Relaxed structures from a DFT study of a vacancy of Sn in SnO2 (P42/mnm)

They can include metastable forms, forms that only their symmetry keeps from distorting, and reference structures, such as a clean host or a free molecule. Many lattices were held, and may come from another functional. Learned potentials proposed many of the starting structures, and made any amorphous part.

A supercell with the defect (80 O and 39 Sn atoms, charge -4), relaxed in r2SCAN:
119
Lattice="9.5191 -4.7596 -6.4013 -4.7596 -9.5191 6.4013 -9.5191 4.7596 -6.4013" pbc="T T T"
O 0.98 -0.994 -11.068
Sn 0 0 -9.711
O 1.504 -3.392 -9.573
O -1.483 -1.461 -9.578
O -3.385 1.515 -9.571
O -3.824 -5.648 -8.02
O -0.921 -3.818 -8.005
O 3.808 -3.841 -7.982
Sn -2.397 -2.375 -8.014
Sn 2.361 -2.368 -8.008
O -3.865 -0.919 -7.997
O 0.917 -0.921 -7.997
O -5.723 0.921 -7.998
O -3.26 -8.033 -6.402
O -1.418 -6.178 -6.401
O 3.305 -6.211 -6.402
Sn -4.756 -4.783 -6.402
Sn -0.005 -4.751 -6.401
Sn 4.782 -4.75 -6.401
O -3.313 -3.304 -6.402
O 1.448 -3.304 -6.401
O 6.159 -3.248 -6.401
O -1.478 -1.456 -6.402
O -6.224 -1.449 -6.402
Sn -4.784 0.028 -6.402
Sn 0 0 -6.401
O -8.025 1.391 -6.401
O -3.309 1.458 -6.402
O -0.884 -8.6 -4.779
O 3.828 -8.588 -4.808
Sn -7.097 -7.171 -4.799
Sn -2.419 -7.192 -4.839
Sn 2.38 -7.139 -4.806
Sn 7.179 -7.087 -4.839
O 0.932 -5.691 -4.807
O 5.643 -5.679 -4.779
O -3.824 -5.648 -4.783
O -5.668 -3.805 -4.805
O -0.921 -3.818 -4.798
O 3.808 -3.84 -4.821
Sn -7.139 -2.38 -4.802
Sn -2.397 -2.375 -4.79
Sn 2.361 -2.368 -4.795
O -8.611 -0.954 -4.804
O -3.865 -0.919 -4.806
O 0.917 -0.921 -4.806
O -5.723 0.921 -4.806
Sn -7.181 2.411 -4.799
O -5.739 -8.524 -4.668
O -1.374 -11.034 -3.17
Sn 0.026 -9.551 -3.2
Sn 4.763 -9.507 -3.209
O -3.276 -8.057 -3.177
O 1.465 -8.068 -3.2
O 6.209 -8.051 -3.23
O -1.449 -6.227 -3.229
O 3.295 -6.211 -3.2
O -6.263 -6.127 -3.171
Sn -9.493 -4.792 -3.201
Sn -0.003 -4.772 -3.209
Sn -4.756 -4.748 -3.193
Sn 4.733 -4.728 -3.2
O 1.504 -3.392 -3.231
O -8.054 -3.309 -3.202
O -3.31 -3.292 -3.172
O -10.969 -1.468 -3.172
O -6.224 -1.451 -3.202
O -1.483 -1.462 -3.225
Sn -9.523 -0.012 -3.193
Sn -4.786 0.032 -3.201
O -3.385 1.515 -3.232
Sn 0 0 -3.092
O 0.979 -0.995 -1.734
Sn 2.422 -11.93 -1.603
O 0.964 -10.441 -1.596
O -5.676 -8.598 -1.596
O -0.895 -8.6 -1.596
O 3.851 -8.565 -1.598
Sn -7.12 -7.152 -1.607
Sn -2.363 -7.144 -1.612
Sn 2.38 -7.139 -1.6
O -8.567 -5.679 -1.58
O -3.838 -5.701 -1.604
O 0.909 -5.714 -1.597
O -0.935 -3.871 -1.619
O -10.403 -3.84 -1.623
O -5.691 -3.828 -1.594
Sn -11.938 -2.433 -1.563
Sn -7.139 -2.38 -1.596
Sn -2.34 -2.327 -1.563
Sn 2.338 -2.349 -1.603
O -8.587 -0.932 -1.594
O -3.876 -0.92 -1.622
O -1.45 -10.977 0
O 3.266 -10.91 0
Sn 0.024 -9.547 0
O -3.281 -8.063 0
O 1.464 -8.07 0
O -10.918 -6.271 0
O -6.207 -6.216 0
O -1.446 -6.215 0
Sn -9.541 -4.77 0
Sn -4.755 -4.768 0
Sn -0.003 -4.737 0
O -8.065 -3.308 0
O -3.342 -3.341 0
O -1.5 -1.486 0
O 0.964 -10.441 1.596
O -5.676 -8.598 1.595
O -0.895 -8.6 1.595
Sn -7.12 -7.152 1.607
Sn -2.363 -7.144 1.612
O -8.567 -5.679 1.58
O -3.838 -5.701 1.603
O -0.935 -3.871 1.619
O -1.375 -11.034 3.17
O -3.276 -8.058 3.177
O -6.263 -6.127 3.171
O -5.739 -8.525 4.667
